Relaxed structures: Pm-3m NdZn(110) on Fm-3m Cu(110)

1 cell of NdZn(110) on 2 of Cu(110), with [001] along [001]; the film is strained by −2.3% and −2.3% in the plane and +2.7% along its normal. The learned potential PET-MAD placed the film on the substrate, for up to three pairs of terminations. DFT then relaxed up to 6 Å on each side of the interface, with the rest of the substrate held and the rest of the film rigid, and the same atoms of each slab alone.

The interface (20 Cu, 5 Nd and 5 Zn atoms), relaxed in r2SCAN+rVV10:
30
Lattice="0 3.5694 0 -5.0479 0 0 0 0 38.4" pbc="T T F"
Cu -3.782 1.783 7.017
Cu -1.258 1.783 7.017
Cu -5.044 3.568 8.152
Cu -2.52 3.568 8.152
Cu -3.781 1.785 9.45
Cu -1.257 1.785 9.45
Cu -5.046 0 10.685
Cu -2.523 0 10.685
Cu -3.786 1.785 11.923
Cu -1.262 1.785 11.923
Cu -2.526 0 13.184
Cu -0.005 0 13.184
Cu -3.793 1.785 14.442
Cu -1.269 1.785 14.432
Cu -2.533 0 15.688
Cu -0.011 0 15.688
Cu -3.799 1.785 16.968
Cu -1.275 1.785 16.97
Cu -2.552 0 18.165
Cu 0 0 18.165
Nd -1.279 1.784 20.21
Zn -3.802 0 20.335
Nd -3.806 1.784 22.953
Zn -1.282 3.569 22.973
Nd -1.282 1.784 25.55
Zn -3.806 3.569 25.55
Nd -3.807 1.778 28.151
Zn -1.284 3.568 28.649
Zn -3.81 0.002 30.715
Nd -1.286 1.788 31.211

The strained slab of Pm-3m NdZn(110) alone (5 Nd and 5 Zn atoms), relaxed in r2SCAN+rVV10:
10
Lattice="0 3.5694 0 -5.0479 0 0 0 0 25.6" pbc="T T F"
Nd -1.307 1.789 7.587
Zn -3.831 0.005 7.708
Zn -1.307 0.005 10.098
Nd -3.831 1.791 10.227
Zn -3.831 0.005 12.776
Nd -1.307 1.789 12.776
Nd -3.832 1.783 15.377
Zn -1.309 0.004 15.875
Zn -3.835 0.007 17.941
Nd -1.311 1.794 18.437
